Relaxed structures: F-43m GaP(110) on P212121 Rb2S5(001)

6 cells of GaP(110) on 3 of Rb2S5(001), with [1-1-2] along [010]; the film is strained by +4.5% and +2.5% in the plane and −1.4% along its normal. The learned potential PET-MAD placed the film on the substrate, for up to three pairs of terminations. DFT then relaxed up to 6 Å on each side of the interface, with the rest of the substrate held and the rest of the film rigid, and the same atoms of each slab alone.

The interface (60 Ga, 60 P, 36 Rb and 90 S atoms), relaxed in r2SCAN+rVV10:
246
Lattice="0 6.8191 0 -19.6805 0 0 0 0 57.6" pbc="T T F"
S -13.545 2.663 6.813
S -6.985 2.663 6.813
S -0.424 2.663 6.813
S -16.735 1.645 7.388
S -10.175 1.645 7.388
S -3.614 1.645 7.388
Rb -16.844 5.051 7.37
Rb -10.284 5.051 7.37
Rb -3.723 5.051 7.37
S -14.756 1.186 7.61
S -8.196 1.186 7.61
S -1.636 1.186 7.61
S -13.542 4.337 8.085
S -6.982 4.337 8.085
S -0.421 4.337 8.085
S -19.02 3.999 9.789
S -12.459 3.999 9.789
S -5.899 3.999 9.789
Rb -18.901 0.574 9.952
Rb -12.341 0.574 9.952
Rb -5.781 0.574 9.952
Rb -15.618 2.841 10.472
Rb -9.058 2.841 10.472
Rb -2.498 2.841 10.472
S -15.776 6.255 10.675
S -9.216 6.255 10.675
S -2.655 6.255 10.675
S -16.85 5.952 12.396
S -10.29 5.952 12.396
S -3.73 5.952 12.396
S -17.993 2.273 12.848
S -11.433 2.273 12.848
S -4.873 2.273 12.848
S -13.396 1.705 12.942
S -6.836 1.705 12.942
S -0.276 1.705 12.942
Rb -13.621 5.131 13.071
Rb -7.061 5.131 13.071
Rb -0.501 5.131 13.071
S -16.764 0.791 13.642
S -10.204 0.791 13.642
S -3.644 0.791 13.642
S -16.037 4.201 15.55
S -9.476 4.201 15.55
S -2.916 4.201 15.55
Rb -19.18 1.721 16.121
Rb -12.62 1.721 16.121
Rb -6.059 1.721 16.121
S -19.404 5.114 16.25
S -12.844 5.114 16.25
S -6.284 5.114 16.25
S -14.808 5.682 16.344
S -8.248 5.682 16.344
S -1.687 5.682 16.344
S -15.951 2.542 16.796
S -9.391 2.542 16.796
S -2.83 2.542 16.796
S -17.005 2.857 18.52
S -10.445 2.857 18.52
S -3.885 2.857 18.52
Rb -17.183 6.267 18.715
Rb -10.623 6.267 18.715
Rb -4.063 6.267 18.715
Rb -13.903 3.961 19.223
Rb -7.343 3.961 19.223
Rb -0.783 3.961 19.223
S -13.725 0.553 19.418
S -7.165 0.553 19.418
S -0.605 0.553 19.418
S -19.231 0.868 21.142
S -12.671 0.868 21.142
S -6.11 0.868 21.142
S -18.088 4.546 21.594
S -11.528 4.546 21.594
S -4.967 4.546 21.594
S -16.124 5.114 21.688
S -9.564 5.114 21.688
S -3.004 5.114 21.688
Rb -15.9 1.688 21.817
Rb -9.339 1.688 21.817
Rb -2.779 1.688 21.817
S -19.317 6.028 22.388
S -12.757 6.028 22.388
S -6.196 6.028 22.388
S -13.484 2.618 24.296
S -6.924 2.618 24.296
S -0.364 2.618 24.296
Rb -16.901 5.098 24.867
Rb -10.341 5.098 24.867
Rb -3.781 5.098 24.867
S -16.677 1.705 24.996
S -10.116 1.705 24.996
S -3.556 1.705 24.996
S -14.713 1.137 25.09
S -8.153 1.137 25.09
S -1.593 1.137 25.09
S -13.57 4.277 25.542
S -7.01 4.277 25.542
S -0.45 4.277 25.542
S -5.891 4.025 27.229
S -19.166 3.902 27.323
S -12.551 3.936 27.303
Rb -12.229 0.588 27.543
Rb -5.806 0.649 27.605
Rb -2.658 3.032 27.737
Rb -19.016 0.422 27.873
Rb -15.701 2.699 28.039
Rb -9.005 3.048 28.061
S -15.883 6.121 28.089
S -9.139 6.426 28.301
S -2.638 6.511 28.305
S -16.891 5.274 29.69
S -4.851 3.015 30.106
S -10.111 6.161 30.098
S -3.56 6.654 30.136
S -6.755 2.414 30.437
Rb -13.57 5.262 30.511
S -11.297 2.461 30.647
Rb -0.956 4.24 30.675
S -3.391 1.745 30.957
Rb -6.864 5.812 31.116
S -17.974 1.231 31.184
S -9.9 1.068 31.252
S -13.183 1.954 31.333
S -16.56 6.548 31.358
S -0.126 0.406 31.645
P -9.062 3.692 33.444
P -15.619 1.493 33.55
P -18.907 3.832 33.475
P -2.544 5.901 33.492
P -12.336 5.962 33.51
P -5.845 1.324 33.552
Ga -13.24 1.351 33.722
Ga -0.151 6.042 33.766
Ga -3.53 1.144 33.958
Ga -16.655 3.543 34.007
Ga -10.074 5.74 34.031
Ga -6.814 3.382 34.074
Ga -9.884 2.637 35.437
P -2.454 2.625 35.44
P -12.293 2.658 35.447
Ga -0.014 2.691 35.4
Ga -13.136 4.903 35.446
Ga -6.6 0.301 35.52
Ga -16.442 0.395 35.464
P -9.019 0.385 35.502
P -18.858 0.451 35.499
P -5.728 4.883 35.494
Ga -3.29 4.867 35.454
P -15.564 4.974 35.483
P -15.588 1.519 37.382
Ga -13.152 1.494 37.363
P -5.743 1.484 37.396
Ga -3.298 1.47 37.38
Ga -6.606 3.731 37.41
P -18.886 3.797 37.364
Ga -16.45 3.77 37.385
P -9.038 3.77 37.369
P -12.324 6.049 37.377
Ga -9.9 6.025 37.405
P -2.47 6.032 37.372
Ga -0.031 6.055 37.371
P -18.87 0.373 39.272
Ga -16.436 0.353 39.272
P -9.03 0.373 39.272
Ga -6.596 0.353 39.272
P -12.31 2.646 39.272
Ga -9.876 2.626 39.272
P -2.47 2.646 39.272
Ga -0.036 2.626 39.272
P -15.59 4.919 39.272
Ga -13.156 4.899 39.272
P -5.75 4.919 39.272
Ga -3.316 4.899 39.272
P -15.59 1.509 41.166
Ga -13.156 1.489 41.166
P -5.75 1.509 41.166
Ga -3.316 1.489 41.166
P -18.87 3.782 41.166
Ga -16.436 3.762 41.166
P -9.03 3.782 41.166
Ga -6.596 3.762 41.166
Ga -9.876 6.035 41.166
Ga -0.036 6.035 41.166
P -12.31 6.055 41.166
P -2.47 6.055 41.166
P -18.87 0.373 43.06
Ga -16.436 0.353 43.06
P -9.03 0.373 43.06
Ga -6.596 0.353 43.06
P -12.31 2.646 43.06
Ga -9.876 2.626 43.06
P -2.47 2.646 43.06
Ga -0.036 2.626 43.06
P -15.59 4.919 43.06
Ga -13.156 4.899 43.06
P -5.75 4.919 43.06
Ga -3.316 4.899 43.06
P -15.59 1.509 44.955
Ga -13.156 1.489 44.955
P -5.75 1.509 44.955
Ga -3.316 1.489 44.955
P -18.87 3.782 44.955
Ga -16.436 3.762 44.955
P -9.03 3.782 44.955
Ga -6.596 3.762 44.955
Ga -9.876 6.035 44.955
Ga -0.036 6.035 44.955
P -12.31 6.055 44.955
P -2.47 6.055 44.955
Ga -16.443 0.343 46.829
Ga -6.603 0.343 46.829
Ga -9.883 2.616 46.829
Ga -0.042 2.616 46.829
Ga -13.163 4.889 46.829
Ga -3.323 4.889 46.829
P -18.883 0.354 46.856
P -9.043 0.354 46.856
P -12.323 2.627 46.856
P -2.482 2.627 46.856
P -15.603 4.9 46.856
P -5.762 4.9 46.856
P -15.585 1.514 48.74
P -5.745 1.514 48.74
P -18.866 3.787 48.74
P -9.025 3.787 48.74
P -12.305 6.06 48.74
P -2.465 6.06 48.74
Ga -13.156 1.484 48.798
Ga -3.315 1.484 48.798
Ga -16.436 3.757 48.798
Ga -6.596 3.757 48.798
Ga -9.876 6.03 48.798
Ga -0.035 6.03 48.798
Ga -16.664 0.047 50.21
Ga -6.824 0.047 50.21
Ga -10.104 2.32 50.21
Ga -0.263 2.32 50.21
Ga -13.384 4.593 50.21
Ga -3.543 4.593 50.21
P -18.945 0.268 50.783
P -9.105 0.268 50.783
P -12.385 2.541 50.783
P -2.545 2.541 50.783
P -15.665 4.814 50.783
P -5.825 4.814 50.783

The strained slab of F-43m GaP(110) alone (60 Ga and 60 P atoms), relaxed in r2SCAN+rVV10:
120
Lattice="0 6.8191 0 -19.6805 0 0 0 0 30.72" pbc="T T F"
P -15.648 1.418 6.694
P -5.808 1.417 6.694
P -18.93 3.689 6.692
P -9.089 3.689 6.693
P -12.368 5.962 6.693
P -2.528 5.962 6.692
Ga -13.374 1.185 7.279
Ga -3.533 1.185 7.279
Ga -16.655 3.459 7.279
Ga -6.815 3.458 7.279
Ga -10.094 5.731 7.279
Ga -0.253 5.732 7.278
P -18.854 0.39 8.73
Ga -16.428 0.36 8.671
P -9.013 0.389 8.731
Ga -6.587 0.359 8.671
Ga -9.868 2.632 8.671
Ga -0.028 2.632 8.67
P -12.294 2.663 8.73
P -2.454 2.663 8.73
P -15.574 4.935 8.731
Ga -13.148 4.906 8.671
P -5.734 4.935 8.731
Ga -3.307 4.906 8.671
P -15.597 1.499 10.617
Ga -13.158 1.486 10.642
P -5.756 1.498 10.617
Ga -3.317 1.486 10.641
P -18.878 3.771 10.616
Ga -16.439 3.759 10.642
P -9.037 3.771 10.616
Ga -6.598 3.759 10.642
P -12.317 6.044 10.617
Ga -9.878 6.031 10.642
P -2.476 6.044 10.617
Ga -0.037 6.032 10.641
P -18.866 0.377 12.521
Ga -16.431 0.357 12.521
P -9.025 0.377 12.521
Ga -6.591 0.357 12.521
Ga -9.871 2.63 12.521
Ga -0.031 2.63 12.521
P -12.306 2.65 12.521
P -2.465 2.65 12.521
P -15.586 4.923 12.521
Ga -13.151 4.903 12.521
P -5.745 4.923 12.521
Ga -3.311 4.903 12.521
P -15.586 1.514 14.415
Ga -13.151 1.494 14.415
P -5.745 1.514 14.415
Ga -3.311 1.494 14.415
P -18.866 3.787 14.415
Ga -16.431 3.767 14.415
P -9.025 3.787 14.415
Ga -6.591 3.767 14.415
Ga -9.871 6.04 14.415
Ga -0.031 6.04 14.415
P -12.306 6.06 14.415
P -2.465 6.06 14.415
P -18.866 0.377 16.309
Ga -16.431 0.357 16.309
P -9.025 0.377 16.309
Ga -6.591 0.357 16.309
Ga -9.871 2.63 16.309
Ga -0.031 2.63 16.309
P -12.306 2.65 16.309
P -2.465 2.65 16.309
P -15.586 4.923 16.309
Ga -13.151 4.903 16.309
P -5.745 4.923 16.309
Ga -3.311 4.903 16.309
P -15.586 1.514 18.204
Ga -13.151 1.494 18.204
P -5.745 1.514 18.204
Ga -3.311 1.494 18.204
P -18.866 3.787 18.204
Ga -16.431 3.767 18.204
P -9.025 3.787 18.204
Ga -6.591 3.767 18.204
Ga -9.871 6.04 18.204
Ga -0.031 6.04 18.204
P -12.306 6.06 18.204
P -2.465 6.06 18.204
Ga -16.438 0.347 20.078
Ga -6.598 0.347 20.078
P -18.878 0.359 20.105
P -9.038 0.359 20.105
P -12.318 2.632 20.105
Ga -9.878 2.62 20.078
P -2.478 2.632 20.105
Ga -0.038 2.62 20.078
P -15.598 4.905 20.105
Ga -13.158 4.893 20.078
P -5.758 4.905 20.105
Ga -3.318 4.893 20.078
P -15.581 1.518 21.989
Ga -13.151 1.488 22.047
P -5.741 1.518 21.989
Ga -3.311 1.488 22.047
P -18.861 3.791 21.989
Ga -16.431 3.761 22.047
P -9.021 3.791 21.989
Ga -6.591 3.761 22.047
Ga -9.871 6.034 22.047
Ga -0.031 6.034 22.047
P -12.301 6.064 21.989
P -2.461 6.064 21.989
Ga -16.659 0.052 23.459
Ga -6.819 0.052 23.459
Ga -10.099 2.325 23.459
Ga -0.259 2.325 23.459
Ga -13.379 4.598 23.459
Ga -3.539 4.598 23.459
P -18.94 0.272 24.032
P -9.1 0.272 24.032
P -12.38 2.545 24.032
P -2.54 2.545 24.032
P -15.66 4.818 24.032
P -5.82 4.818 24.032
